Relaxed structures: amorphous Sm0.9Nb0.1O1.6 on 4H-SiC

The learned potential PET-MAD made the insulator by melting and quenching. DFT then relaxed each cell, the stacks only partly.

A periodic stack with two interfaces, and hydrogen caps where the channel is cut (C120H24Nb3O66Si120Sm31), relaxed in r2SCAN:
364
Lattice="9.2284 5.328 0 -9.2284 5.328 0 0 0 44.7204" pbc="T T T"
Si -4.632 2.702 0.04
Si -6.149 5.298 0.032
Si 6.176 5.261 0.021
Si -1.503 8.026 0.017
Si 3.01 5.369 0.085
Si 1.516 8.024 0.069
Si 4.587 2.68 0.404
C -0.02 1.799 0.614
C 3.047 1.774 0.622
C 1.501 4.433 0.622
C -1.558 4.479 0.575
C 6.124 7.072 0.613
C -3.07 7.15 0.646
C -1.517 9.775 0.649
C -7.701 4.468 0.656
C -4.597 4.467 0.655
C 4.58 4.463 0.673
C -0.011 7.107 0.664
C 3.062 7.14 0.672
Si -0.005 1.782 2.492
Si -7.694 4.442 2.516
Si -4.608 4.437 2.519
Si -1.541 4.446 2.479
Si 1.519 4.436 2.505
Si -0.001 7.103 2.522
Si 3.071 7.114 2.532
Si 6.151 7.095 2.502
Si -1.525 9.773 2.517
Si 3.062 1.772 2.552
Si 4.609 4.45 2.573
Si -3.067 7.107 2.559
C -1.538 0.888 3.142
C 1.538 0.888 3.142
C -6.152 3.552 3.142
C -3.076 3.552 3.142
C 0 3.552 3.142
C 3.076 3.552 3.142
C 6.152 3.552 3.142
C -4.614 6.216 3.142
C -1.538 6.216 3.142
C 1.538 6.216 3.142
C 4.614 6.216 3.142
C 0 8.88 3.142
Si -1.538 0.888 5.036
Si 1.538 0.888 5.036
Si -6.152 3.552 5.036
Si -3.076 3.552 5.036
Si 0 3.552 5.036
Si 3.076 3.552 5.036
Si 6.152 3.552 5.036
Si -4.614 6.216 5.036
Si -1.538 6.216 5.036
Si 1.538 6.216 5.036
Si 4.614 6.216 5.036
Si 0 8.88 5.036
C -3.076 1.776 5.666
C 0 1.776 5.666
C 3.076 1.776 5.666
C -7.69 4.44 5.666
C -4.614 4.44 5.666
C -1.538 4.44 5.666
C 1.538 4.44 5.666
C 4.614 4.44 5.666
C 7.69 4.44 5.666
C -3.076 7.104 5.666
C 0 7.104 5.666
C 3.076 7.104 5.666
Si -3.076 1.776 7.554
Si 0 1.776 7.554
Si 3.076 1.776 7.554
Si -7.69 4.44 7.554
Si -4.614 4.44 7.554
Si -1.538 4.44 7.554
Si 1.538 4.44 7.554
Si 4.614 4.44 7.554
Si 7.69 4.44 7.554
Si -3.076 7.104 7.554
Si 0 7.104 7.554
Si 3.076 7.104 7.554
C 0 0 8.178
C -4.614 2.664 8.178
C -1.538 2.664 8.178
C 1.538 2.664 8.178
C 4.614 2.664 8.178
C -6.152 5.328 8.178
C -3.076 5.328 8.178
C 0 5.328 8.178
C 3.076 5.328 8.178
C 6.152 5.328 8.178
C -1.538 7.992 8.178
C 1.538 7.992 8.178
Si 0 0 10.071
Si -4.614 2.664 10.071
Si -1.538 2.664 10.071
Si 1.538 2.664 10.071
Si 4.614 2.664 10.071
Si -6.152 5.328 10.071
Si -3.076 5.328 10.071
Si 0 5.328 10.071
Si 3.076 5.328 10.071
Si 6.152 5.328 10.071
Si -1.538 7.992 10.071
Si 1.538 7.992 10.071
C -3.076 1.776 10.702
C 0 1.776 10.702
C 3.076 1.776 10.702
C -7.69 4.44 10.702
C -4.614 4.44 10.702
C -1.538 4.44 10.702
C 1.538 4.44 10.702
C 4.614 4.44 10.702
C 7.69 4.44 10.702
C -3.076 7.104 10.702
C 0 7.104 10.702
C 3.076 7.104 10.702
H -3.076 1.776 11.772
H 0 1.776 11.772
H 3.076 1.776 11.772
H -7.69 4.44 11.772
H -4.614 4.44 11.772
H -1.538 4.44 11.772
H 1.538 4.44 11.772
H 4.614 4.44 11.772
H 7.69 4.44 11.772
H -3.076 7.104 11.772
H 0 7.104 11.772
H 3.076 7.104 11.772
H -3.076 1.776 15.632
H 0 1.776 15.632
H 3.076 1.776 15.632
H -7.69 4.44 15.632
H -4.614 4.44 15.632
H -1.538 4.44 15.632
H 1.538 4.44 15.632
H 4.614 4.44 15.632
H 7.69 4.44 15.632
H -3.076 7.104 15.632
H 0 7.104 15.632
H 3.076 7.104 15.632
C -3.076 1.776 16.702
C 0 1.776 16.702
C 3.076 1.776 16.702
C -7.69 4.44 16.702
C -4.614 4.44 16.702
C -1.538 4.44 16.702
C 1.538 4.44 16.702
C 4.614 4.44 16.702
C 7.69 4.44 16.702
C -3.076 7.104 16.702
C 0 7.104 16.702
C 3.076 7.104 16.702
Si 0 0 17.333
Si -4.614 2.664 17.333
Si -1.538 2.664 17.333
Si 1.538 2.664 17.333
Si 4.614 2.664 17.333
Si -6.152 5.328 17.333
Si -3.076 5.328 17.333
Si 0 5.328 17.333
Si 3.076 5.328 17.333
Si 6.152 5.328 17.333
Si -1.538 7.992 17.333
Si 1.538 7.992 17.333
C 0 0 19.227
C -4.614 2.664 19.227
C -1.538 2.664 19.227
C 1.538 2.664 19.227
C 4.614 2.664 19.227
C -6.152 5.328 19.227
C -3.076 5.328 19.227
C 0 5.328 19.227
C 3.076 5.328 19.227
C 6.152 5.328 19.227
C -1.538 7.992 19.227
C 1.538 7.992 19.227
Si -3.076 1.776 19.85
Si 0 1.776 19.85
Si 3.076 1.776 19.85
Si -7.69 4.44 19.85
Si -4.614 4.44 19.85
Si -1.538 4.44 19.85
Si 1.538 4.44 19.85
Si 4.614 4.44 19.85
Si 7.69 4.44 19.85
Si -3.076 7.104 19.85
Si 0 7.104 19.85
Si 3.076 7.104 19.85
C -3.076 1.776 21.738
C 0 1.776 21.738
C 3.076 1.776 21.738
C -7.69 4.44 21.738
C -4.614 4.44 21.738
C -1.538 4.44 21.738
C 1.538 4.44 21.738
C 4.614 4.44 21.738
C 7.69 4.44 21.738
C -3.076 7.104 21.738
C 0 7.104 21.738
C 3.076 7.104 21.738
Si -1.538 0.888 22.369
Si 1.538 0.888 22.369
Si -6.152 3.552 22.369
Si -3.076 3.552 22.369
Si 0 3.552 22.369
Si 3.076 3.552 22.369
Si 6.152 3.552 22.369
Si -4.614 6.216 22.369
Si -1.538 6.216 22.369
Si 1.538 6.216 22.369
Si 4.614 6.216 22.369
Si 0 8.88 22.369
C -1.538 0.888 24.262
C 1.538 0.888 24.262
C -6.152 3.552 24.262
C -3.076 3.552 24.262
C 0 3.552 24.262
C 3.076 3.552 24.262
C 6.152 3.552 24.262
C -4.614 6.216 24.262
C -1.538 6.216 24.262
C 1.538 6.216 24.262
C 4.614 6.216 24.262
C 0 8.88 24.262
Si -1.534 4.45 24.838
Si 6.148 7.099 24.825
Si 0.011 1.766 24.858
Si -4.619 4.44 24.87
Si 1.544 4.44 24.902
Si 4.621 4.43 24.91
Si -6.142 7.105 24.906
Si -3.085 7.1 24.899
Si -0.002 7.101 24.905
Si 3.075 7.107 24.888
Si -1.53 9.75 24.902
Si 1.537 9.758 24.903
C -4.601 4.415 26.708
C -1.514 4.438 26.729
C 6.176 7.083 26.708
C 0.027 1.749 26.817
C 1.549 4.426 26.784
C 4.647 4.425 26.803
C -6.135 7.086 26.783
C -3.088 7.066 26.762
C -0.012 7.082 26.784
C 3.096 7.096 26.754
C -1.509 9.727 26.783
C 1.549 9.745 26.779
Si -1.524 2.664 26.987
Si -4.581 2.669 27.352
Si 1.591 2.659 27.422
Si -6.111 5.285 27.389
Si -3.088 5.278 27.371
Si 0.011 5.319 27.434
Si 3.095 5.327 27.383
Si 6.212 5.314 27.369
Si -1.577 7.932 27.431
Si 1.542 7.954 27.385
Si 0.022 10.597 27.446
Si -4.597 7.956 27.458
O -4.398 2.597 28.938
O -3.01 5.129 28.945
O -6.039 5.232 28.988
O -0.066 5.268 29.047
O 3.084 5.351 29.009
O 6.352 5.468 28.98
O 1.525 7.88 29.01
O 1.585 2.615 29.056
O -9.186 5.314 29.091
O -1.714 7.874 29.057
O -4.554 7.968 29.098
Sm 4.868 4.554 30.389
Sm 3.317 7.51 30.38
Sm -1.653 1.416 30.496
Sm 1.16 4.318 30.529
Sm -7.342 6.069 30.486
Sm -0.163 8.518 30.505
Sm -3.288 6.459 30.586
O 2.967 5.41 31.408
O 1.941 9.105 31.419
O 0.304 2.337 31.499
O 8.056 4.903 31.485
O 5.544 6.774 31.5
O -5.531 6.151 31.845
O -2.323 4.639 31.919
O -3.706 8.409 31.934
O -1.266 7.168 32.061
O 0.629 5.085 32.864
Nb -1.168 5.515 33.161
Sm -6.282 4.436 33.302
Sm -3.271 2.823 33.385
Sm 7.086 4.24 33.377
Sm 3.029 5.479 33.575
Sm -4.759 7.357 33.618
O -1.775 1.152 33.86
Sm 0.363 2.351 33.897
O 3.646 7.673 33.902
O -4.183 5.072 34.031
O 2.547 3.119 34.156
O 4.943 4.489 34.242
O -7.806 5.636 34.245
O -1.39 3.946 34.31
O -1.458 6.519 34.841
O -1.245 9.398 35.449
O -3.394 2.68 35.77
O 2.345 5.648 35.804
Sm -3.148 4.969 36.034
O -4.213 7.313 36.022
Sm 3.588 3.706 36.126
Sm 7.112 6.239 36.11
O -0.035 1.913 36.212
Sm -8.392 4.992 36.327
Sm 0.315 6.334 36.289
Sm 3.724 7.615 36.413
O 1.514 8.213 36.754
O -5.194 4.457 37.003
O 5.372 4.872 37.022
Sm -2.38 8.371 37.212
O -0.788 4.641 37.477
O 8.189 5.032 37.852
O -7.502 5.988 38.118
O -2.925 6.197 38.088
Sm 0.682 2.654 38.238
O 2.874 3.319 38.27
O -0.443 7.166 38.32
Sm -5.363 6.071 38.558
O 3.47 6.91 38.574
Sm 4.374 4.949 39.018
Nb -1.393 5.581 39.102
Sm 1.761 8.191 39.107
O -3.013 8.865 39.52
Sm 7.889 4.997 39.935
O -0.029 4.303 39.977
O -2.757 4.467 40.041
O 0.076 1.547 40.232
O -6.242 4.39 40.186
O 6.237 6.53 40.333
O -5.013 6.635 40.829
O 1.471 6.569 40.827
O -1.413 6.766 40.787
O 0.303 9.015 40.85
Sm -1.522 2.869 41.029
O 3.963 4.257 41.108
Sm 1.74 4.379 41.618
Sm -4.498 4.561 41.606
Sm -7.629 5.752 41.582
Sm -3.456 7.943 41.55
Nb 0.107 7.378 41.86
Sm 4.761 6.198 42.006
O 1.565 2.604 43.021
O 0.109 5.498 43.019
O 0.013 0.049 43.073
O -1.729 2.679 43.123
O -4.674 2.786 43.127
O 6.08 4.928 43.139
O -6.112 5.294 43.147
O -3.208 5.682 43.08
O -1.461 7.962 43.104
O 2.986 5.427 43.206
O 1.388 8.025 43.173
Si -0.005 0.028 44.672
Si -1.579 2.674 44.713
Si 1.499 2.664 44.66
Si -3.099 5.389 44.668
Si -0.008 5.364 44.667

A periodic stack with two interfaces, and hydrogen caps where the channel is cut (C120H24Nb3O66Si120Sm31), relaxed in r2SCAN:
364
Lattice="9.2284 5.328 0 -9.2284 5.328 0 0 0 45.2052" pbc="T T T"
Si -1.516 7.949 0.01
Si -0.038 10.617 0.017
Si -1.518 2.63 0.087
Si 1.546 2.674 0.1
Si 3.069 5.395 0.051
Si 1.601 8.034 0.078
Si 4.652 7.952 0.074
C -4.633 4.442 0.559
C -1.535 4.435 0.602
C 4.581 4.408 0.623
C 6.177 7.032 0.634
C -6.141 7.104 0.644
C -3.064 7.068 0.599
C 0.042 7.1 0.613
C -1.552 9.717 0.643
C 0.014 1.753 0.66
C -7.7 4.466 0.655
C 1.542 4.457 0.654
C 3.102 7.129 0.709
Si 0.003 1.768 2.534
Si -7.691 4.447 2.524
Si -4.62 4.446 2.485
Si -1.538 4.444 2.504
Si 1.537 4.445 2.529
Si 4.609 4.432 2.511
Si -6.147 7.101 2.522
Si -3.076 7.095 2.498
Si 0.007 7.103 2.512
Si 6.157 7.083 2.522
Si -1.543 9.758 2.519
Si 3.081 7.109 2.555
C -1.538 0.888 3.142
C 1.538 0.888 3.142
C -6.152 3.552 3.142
C -3.076 3.552 3.142
C 0 3.552 3.142
C 3.076 3.552 3.142
C 6.152 3.552 3.142
C -4.614 6.216 3.142
C -1.538 6.216 3.142
C 1.538 6.216 3.142
C 4.614 6.216 3.142
C 0 8.88 3.142
Si -1.538 0.888 5.036
Si 1.538 0.888 5.036
Si -6.152 3.552 5.036
Si -3.076 3.552 5.036
Si 0 3.552 5.036
Si 3.076 3.552 5.036
Si 6.152 3.552 5.036
Si -4.614 6.216 5.036
Si -1.538 6.216 5.036
Si 1.538 6.216 5.036
Si 4.614 6.216 5.036
Si 0 8.88 5.036
C -3.076 1.776 5.666
C 0 1.776 5.666
C 3.076 1.776 5.666
C -7.69 4.44 5.666
C -4.614 4.44 5.666
C -1.538 4.44 5.666
C 1.538 4.44 5.666
C 4.614 4.44 5.666
C 7.69 4.44 5.666
C -3.076 7.104 5.666
C 0 7.104 5.666
C 3.076 7.104 5.666
Si -3.076 1.776 7.554
Si 0 1.776 7.554
Si 3.076 1.776 7.554
Si -7.69 4.44 7.554
Si -4.614 4.44 7.554
Si -1.538 4.44 7.554
Si 1.538 4.44 7.554
Si 4.614 4.44 7.554
Si 7.69 4.44 7.554
Si -3.076 7.104 7.554
Si 0 7.104 7.554
Si 3.076 7.104 7.554
C 0 0 8.178
C -4.614 2.664 8.178
C -1.538 2.664 8.178
C 1.538 2.664 8.178
C 4.614 2.664 8.178
C -6.152 5.328 8.178
C -3.076 5.328 8.178
C 0 5.328 8.178
C 3.076 5.328 8.178
C 6.152 5.328 8.178
C -1.538 7.992 8.178
C 1.538 7.992 8.178
Si 0 0 10.071
Si -4.614 2.664 10.071
Si -1.538 2.664 10.071
Si 1.538 2.664 10.071
Si 4.614 2.664 10.071
Si -6.152 5.328 10.071
Si -3.076 5.328 10.071
Si 0 5.328 10.071
Si 3.076 5.328 10.071
Si 6.152 5.328 10.071
Si -1.538 7.992 10.071
Si 1.538 7.992 10.071
C -3.076 1.776 10.702
C 0 1.776 10.702
C 3.076 1.776 10.702
C -7.69 4.44 10.702
C -4.614 4.44 10.702
C -1.538 4.44 10.702
C 1.538 4.44 10.702
C 4.614 4.44 10.702
C 7.69 4.44 10.702
C -3.076 7.104 10.702
C 0 7.104 10.702
C 3.076 7.104 10.702
H -3.076 1.776 11.772
H 0 1.776 11.772
H 3.076 1.776 11.772
H -7.69 4.44 11.772
H -4.614 4.44 11.772
H -1.538 4.44 11.772
H 1.538 4.44 11.772
H 4.614 4.44 11.772
H 7.69 4.44 11.772
H -3.076 7.104 11.772
H 0 7.104 11.772
H 3.076 7.104 11.772
H -3.076 1.776 15.632
H 0 1.776 15.632
H 3.076 1.776 15.632
H -7.69 4.44 15.632
H -4.614 4.44 15.632
H -1.538 4.44 15.632
H 1.538 4.44 15.632
H 4.614 4.44 15.632
H 7.69 4.44 15.632
H -3.076 7.104 15.632
H 0 7.104 15.632
H 3.076 7.104 15.632
C -3.076 1.776 16.702
C 0 1.776 16.702
C 3.076 1.776 16.702
C -7.69 4.44 16.702
C -4.614 4.44 16.702
C -1.538 4.44 16.702
C 1.538 4.44 16.702
C 4.614 4.44 16.702
C 7.69 4.44 16.702
C -3.076 7.104 16.702
C 0 7.104 16.702
C 3.076 7.104 16.702
Si 0 0 17.333
Si -4.614 2.664 17.333
Si -1.538 2.664 17.333
Si 1.538 2.664 17.333
Si 4.614 2.664 17.333
Si -6.152 5.328 17.333
Si -3.076 5.328 17.333
Si 0 5.328 17.333
Si 3.076 5.328 17.333
Si 6.152 5.328 17.333
Si -1.538 7.992 17.333
Si 1.538 7.992 17.333
C 0 0 19.227
C -4.614 2.664 19.227
C -1.538 2.664 19.227
C 1.538 2.664 19.227
C 4.614 2.664 19.227
C -6.152 5.328 19.227
C -3.076 5.328 19.227
C 0 5.328 19.227
C 3.076 5.328 19.227
C 6.152 5.328 19.227
C -1.538 7.992 19.227
C 1.538 7.992 19.227
Si -3.076 1.776 19.85
Si 0 1.776 19.85
Si 3.076 1.776 19.85
Si -7.69 4.44 19.85
Si -4.614 4.44 19.85
Si -1.538 4.44 19.85
Si 1.538 4.44 19.85
Si 4.614 4.44 19.85
Si 7.69 4.44 19.85
Si -3.076 7.104 19.85
Si 0 7.104 19.85
Si 3.076 7.104 19.85
C -3.076 1.776 21.738
C 0 1.776 21.738
C 3.076 1.776 21.738
C -7.69 4.44 21.738
C -4.614 4.44 21.738
C -1.538 4.44 21.738
C 1.538 4.44 21.738
C 4.614 4.44 21.738
C 7.69 4.44 21.738
C -3.076 7.104 21.738
C 0 7.104 21.738
C 3.076 7.104 21.738
Si -1.538 0.888 22.369
Si 1.538 0.888 22.369
Si -6.152 3.552 22.369
Si -3.076 3.552 22.369
Si 0 3.552 22.369
Si 3.076 3.552 22.369
Si 6.152 3.552 22.369
Si -4.614 6.216 22.369
Si -1.538 6.216 22.369
Si 1.538 6.216 22.369
Si 4.614 6.216 22.369
Si 0 8.88 22.369
C -1.538 0.888 24.262
C 1.538 0.888 24.262
C -6.152 3.552 24.262
C -3.076 3.552 24.262
C 0 3.552 24.262
C 3.076 3.552 24.262
C 6.152 3.552 24.262
C -4.614 6.216 24.262
C -1.538 6.216 24.262
C 1.538 6.216 24.262
C 4.614 6.216 24.262
C 0 8.88 24.262
Si -3.078 1.781 24.911
Si -0.004 1.782 24.897
Si 3.077 1.777 24.879
Si -7.694 4.445 24.89
Si -4.63 4.434 24.892
Si -1.538 4.437 24.871
Si 1.533 4.444 24.892
Si 4.612 4.434 24.895
Si 7.692 4.454 24.882
Si -3.069 7.098 24.868
Si 0.005 7.109 24.853
Si 3.073 7.102 24.899
C -1.548 4.448 26.734
C -3.046 7.084 26.737
C 0.01 7.144 26.698
C -3.087 1.797 26.824
C -0.007 1.812 26.804
C 3.079 1.789 26.755
C -4.671 4.43 26.785
C 4.607 4.417 26.789
C -7.705 4.469 26.783
C 1.509 4.464 26.792
C 7.688 4.493 26.768
C 3.055 7.097 26.795
Si -3.105 5.287 27.322
Si -0.051 5.404 27.35
Si -1.511 8.029 27.294
Si 0.007 0.046 27.414
Si -1.549 2.717 27.436
Si 1.555 2.688 27.365
Si 3.064 5.313 27.404
Si 6.124 5.331 27.404
Si -6.185 5.362 27.407
Si -4.575 7.933 27.377
Si 1.515 8.02 27.383
Si 4.573 7.979 27.453
O -3.177 5.12 28.931
O -1.412 8.13 28.904
O 1.637 2.671 29.026
O 3.087 5.237 29.047
O -0.201 5.583 28.956
O -4.439 7.729 28.991
O 1.461 8.102 29.02
O 0.062 0.156 29.096
O -1.54 2.812 29.104
O 6.065 5.297 29.053
O -6.314 5.526 29.064
O 4.478 7.899 29.097
Sm -2.36 6.628 30.284
Sm -1.758 1.02 30.445
Nb 2.03 1.246 30.435
Sm 4.571 4.044 30.361
Sm 0.27 4.084 30.444
Sm 2.686 6.994 30.497
Sm -0.134 9.005 30.48
Sm -3.685 3.761 30.691
O 0.356 1.916 31.206
O -2.598 8.661 31.241
O 3.087 2.403 31.538
O -3.992 5.744 31.609
O 1.836 5.136 31.669
O -7.161 5.167 31.708
O -1.194 5.275 31.697
O 0.932 7.674 31.841
O 3.806 8.311 31.977
O -2.467 2.394 32.107
O 8.396 5.107 32.207
O 4.761 5.201 32.451
Sm -5.355 6.064 33.129
Sm 6.702 3.967 33.341
Sm 0.137 6.029 33.279
Sm -0.504 1.694 33.421
Sm 2.911 4.281 33.42
Sm 1.801 8.899 33.473
Sm 4.964 7.233 33.602
O 0.608 3.754 33.89
O -0.653 8.097 34.032
O 4.581 2.65 34.132
O 2.623 6.666 34.119
O 6.816 6.03 34.349
O -7.717 5.946 34.375
O -4.977 4.115 34.465
O 2.877 4.325 35.843
O 0.302 6.055 35.845
O -0.302 1.693 35.886
O 1.537 9.09 35.882
O 4.901 7.463 36.134
Sm 0.647 3.807 36.154
Sm 4.339 2.705 36.268
Nb -7.889 5.809 36.262
O -5.777 5.825 36.279
Sm -0.605 8.214 36.255
O -2.826 9.002 36.331
Nb -4.732 4.137 36.4
Sm 2.496 6.685 36.41
Sm 6.859 5.925 36.556
O -3.191 4.922 37.062
O 1.86 2.079 37.366
O -0.114 10.383 37.441
O -5.809 3.497 37.834
O -0.233 7.365 38.276
O -0.052 4.014 38.37
O 3.126 5.698 38.4
O 6.628 6.798 38.583
Sm -1.474 5.653 38.662
Sm -0.409 1.872 39.083
Sm 4.515 7.336 39.138
Sm 2.566 3.708 39.219
Sm 0.692 9.113 39.491
O -8.072 5.911 40.098
O 4.401 3.506 40.583
O -1.822 6.073 40.797
O 2.103 8.02 40.807
O -4.028 2.875 40.999
O 1.394 3.656 40.977
O -0.873 8.781 40.989
O -1.097 2.171 41.128
Sm -2.899 7.981 41.897
Sm 0.767 1.265 42.236
Sm -1.403 4.324 42.203
Sm -5.731 3.698 42.325
Sm 0.373 7.311 42.266
Sm 6.325 6.749 42.364
Sm 3.112 3.847 42.488
O 6.059 4.952 43.544
O -3.051 5.228 43.455
O 0.043 5.359 43.529
O -6.362 5.485 43.506
O -4.571 7.889 43.539
O -1.493 2.564 43.649
O 9.072 5.243 43.604
O 3.018 5.609 43.641
O -1.445 7.842 43.577
O 4.764 7.825 43.647
O 1.567 2.742 43.671
O 1.793 8.154 43.654
Si -3.083 5.301 45.102
Si 6.133 5.202 45.187
Si 0.023 5.322 45.2
Si -6.205 5.372 45.152
Si -4.6 7.949 45.193
